Relaxed surfaces of Rh3In3Ge4 (Im-3m)

Miller indices refer to the conventional cell with roughly a = 8.9 Å. A slab's termination, or an adsorbate's site, needn't be the most stable one. Unless it was free, the lattice is the bulk crystal's, which may come from another functional.

A (111) slab (32 Ge, 24 In and 24 Rh atoms), relaxed in r2SCAN:
80
Lattice="12.7249 0 0 6.3624 11.0201 0 0 0 24.5429" pbc="T T F"
Ge 0 0 7.582
Rh 2.076 1.199 8.147
Rh 10.649 1.199 8.147
Rh 6.362 8.623 8.147
Ge 12.725 5.096 8.159
Ge 10.776 8.472 8.159
Ge 14.674 8.472 8.159
In 4.697 0.824 8.266
In 8.028 0.824 8.266
In 3.062 3.656 8.266
In 9.663 3.656 8.266
In 4.727 6.541 8.266
In 7.997 6.541 8.266
Ge 12.725 2.466 8.788
Ge 8.498 9.787 8.788
Ge 16.952 9.787 8.788
Rh 10.628 6.136 8.868
Rh 14.822 6.136 8.868
Rh 12.725 9.768 8.868
Ge 12.725 7.347 9.717
Ge 6.362 3.673 9.932
Rh 6.362 1.275 10.539
Rh 4.286 4.872 10.539
Rh 8.439 4.872 10.539
Ge 2.043 1.18 10.57
Ge 10.682 1.18 10.57
Ge 6.362 8.661 10.57
In 11.112 4.563 10.989
In 14.338 4.563 10.989
In 9.508 7.342 10.989
In 15.942 7.342 10.989
In 11.12 10.135 10.989
In 14.329 10.135 10.989
Rh 12.725 2.406 11.383
Ge 4.29 2.477 11.444
Ge 8.435 2.477 11.444
Ge 6.362 6.066 11.444
Rh 8.446 9.817 11.383
Rh 17.004 9.817 11.383
Ge 0 0 12.174
Ge 12.725 7.347 12.369
Ge 6.362 1.281 13.099
Ge 4.29 4.87 13.099
Ge 8.435 4.87 13.099
Rh 12.725 4.941 13.16
Rh 10.641 8.55 13.16
Rh 14.809 8.55 13.16
In 3.217 0.005 13.554
In 9.508 0.005 13.554
In 1.613 2.784 13.554
In 11.112 2.784 13.554
In 4.758 8.231 13.554
In 7.967 8.231 13.554
Rh 4.286 2.474 14.004
Rh 8.439 2.474 14.004
Rh 6.362 6.071 14.004
Ge 10.682 6.167 13.972
Ge 14.768 6.167 13.972
Ge 12.725 9.706 13.972
Ge 6.362 3.673 14.611
Ge 0 0 14.825
Rh 2.097 1.211 15.675
Rh 10.628 1.211 15.675
Rh 6.362 8.599 15.675
Ge 12.725 4.881 15.755
Ge 10.59 8.58 15.755
Ge 14.86 8.58 15.755
In 4.727 0.806 16.277
In 7.997 0.806 16.277
In 3.062 3.691 16.277
In 9.663 3.691 16.277
In 4.697 6.523 16.277
In 8.028 6.523 16.277
Ge 12.725 2.251 16.384
Rh 10.649 6.148 16.396
Rh 14.801 6.148 16.396
Rh 12.725 9.744 16.396
Ge 8.312 9.895 16.384
Ge 17.138 9.895 16.384
Ge 12.725 7.347 16.961

A (110) slab (16 Ge, 12 In and 12 Rh atoms), relaxed in r2SCAN:
40
Lattice="7.7924 0 0 -2.5975 7.3467 0 0 0 27.0649" pbc="T T F"
In 3.896 0 7.37
Rh 4.22 2.421 8.377
Ge 1.763 2.558 8.431
Ge 3.432 4.789 8.431
Rh 0.975 4.926 8.377
In 6.52 1.125 8.72
In -1.325 6.222 8.72
Rh 0.875 1.216 10.346
Ge 0.067 3.69 10.342
Ge 5.128 3.656 10.342
Rh 4.32 6.131 10.346
Ge 3.407 1.269 10.399
Ge 1.788 6.077 10.399
In 6.494 0.919 11.96
In -1.299 6.428 11.96
Ge 1.751 2.483 12.393
Rh 4.305 2.467 12.425
Rh 0.89 4.88 12.425
Ge 3.444 4.864 12.393
In 3.896 0 13.538
In -1.299 3.673 13.527
Rh 6.085 1.207 14.64
Rh -0.89 6.14 14.64
Ge 0.846 1.19 14.672
Ge 4.349 6.156 14.672
In 3.896 2.754 15.105
In 1.299 4.592 15.105
Ge 5.262 0.017 16.723
Ge -0.809 2.404 16.666
Rh 1.723 2.457 16.719
Rh 3.472 4.889 16.719
Ge 6.004 4.943 16.666
Ge -0.067 7.33 16.723
In 3.87 2.548 18.345
In 1.325 4.798 18.345
Ge 0.834 1.116 18.634
Ge 4.361 6.231 18.634
Rh 6.17 1.252 18.688
Rh -0.975 6.094 18.688
In -1.299 3.673 19.695

A (211) slab (24 Ge, 18 In and 18 Rh atoms), relaxed in r2SCAN:
60
Lattice="7.7924 0 0 0 12.7249 0 0 0 25.3601" pbc="T T F"
In 0.824 9.925 7.25
Ge 3.078 0.056 7.373
In 3.982 4.766 8.075
In 4.035 7.998 8.052
Rh 3.492 10.66 8.406
Ge 5.988 10.762 8.425
Rh 3.555 2.101 8.477
Ge 5.947 1.955 8.601
Rh 6.101 6.361 8.576
Ge 0.788 6.375 8.74
In 1.16 1.643 9.574
Rh 1.742 4.293 9.634
Ge 6.989 4.263 9.628
Rh 1.735 8.495 9.603
Ge 6.955 8.467 9.643
Ge 4.337 12.704 9.703
Rh 6.849 12.705 9.687
In 1.339 11.227 9.953
Ge 2.578 6.382 10.85
In 3.902 9.54 10.844
In 3.85 3.166 10.891
Ge 5.301 6.358 10.879
In 6.537 1.611 11.798
In 6.519 11.113 11.805
Ge 0.858 4.303 11.997
Rh 6.093 4.276 12.031
Ge 0.847 8.418 11.995
Rh 6.094 8.445 12.045
Rh 0.889 0.01 12.141
Ge 3.399 0.003 12.167
Rh 1.709 6.353 13.22
Ge 6.991 6.359 13.193
Rh 4.297 2.086 13.33
Rh 4.296 10.642 13.316
Ge 1.74 2.06 13.363
Ge 1.751 10.67 13.365
In 3.853 4.752 13.562
In 3.871 7.974 13.555
Ge 5.089 0.005 14.481
In 6.54 3.197 14.469
In 6.488 9.548 14.516
Ge 0.019 12.706 14.51
In 1.259 7.86 15.407
Rh 0.855 2.07 15.726
Ge 3.4 2.099 15.732
Rh 3.541 6.383 15.673
Ge 6.053 6.384 15.657
Ge 3.435 10.62 15.717
In 1.437 4.72 15.786
Rh 0.862 10.592 15.757
Ge 1.809 12.713 16.62
Rh 4.289 0.001 16.784
Ge 4.443 4.407 16.759
Rh 6.835 4.262 16.883
Ge 4.402 8.325 16.936
Rh 6.897 8.428 16.955
In 6.408 1.597 17.285
In 6.355 11.089 17.308
Ge 7.312 6.307 17.988
In 1.774 9.162 18.11

A (100) slab (24 Ge, 18 In and 18 Rh atoms), relaxed in r2SCAN:
60
Lattice="8.9979 0 0 0 8.9979 0 0 0 29.2617" pbc="T T F"
In 0 4.499 7.539
Rh 0 0 7.574
Ge 1.438 1.428 8.896
Ge 7.56 1.428 8.896
Ge 1.438 7.57 8.896
Ge 7.56 7.57 8.896
In 4.499 2.228 10.046
In 4.499 6.77 10.046
In 2.255 4.499 10.138
In 6.743 4.499 10.138
Rh 2.984 0 10.183
Rh 6.014 0 10.183
Rh 0 3.011 10.163
Rh 0 5.987 10.163
Rh 4.499 4.499 11.519
Ge 1.458 1.462 11.64
Ge 7.54 1.462 11.64
Ge 1.458 7.536 11.64
Ge 7.54 7.536 11.64
In 4.499 0 12.416
In 0 4.499 12.426
Rh 0 0 13.082
Ge 3.07 3.066 13.134
Ge 5.928 3.066 13.134
Ge 3.07 5.932 13.134
Ge 5.928 5.932 13.134
In 2.244 0 14.631
In 6.754 0 14.631
Rh 4.499 1.57 14.631
In 0 2.243 14.631
Rh 1.578 4.499 14.631
Rh 7.42 4.499 14.631
In 0 6.755 14.631
Rh 4.499 7.428 14.631
Ge 3.07 3.066 16.128
Ge 5.928 3.066 16.128
Ge 3.07 5.932 16.128
Ge 5.928 5.932 16.128
Rh 0 0 16.18
In 4.499 0 16.846
In 0 4.499 16.836
Ge 1.458 1.462 17.622
Ge 7.54 1.462 17.622
Ge 1.458 7.536 17.622
Ge 7.54 7.536 17.622
Rh 4.499 4.499 17.743
Rh 2.984 0 19.079
Rh 6.014 0 19.079
Rh 0 3.011 19.098
In 2.255 4.499 19.124
In 6.743 4.499 19.124
Rh 0 5.987 19.098
In 4.499 2.228 19.216
In 4.499 6.77 19.216
Ge 1.438 1.428 20.366
Ge 7.56 1.428 20.366
Ge 1.438 7.57 20.366
Ge 7.56 7.57 20.366
Rh 0 0 21.688
In 0 4.499 21.723
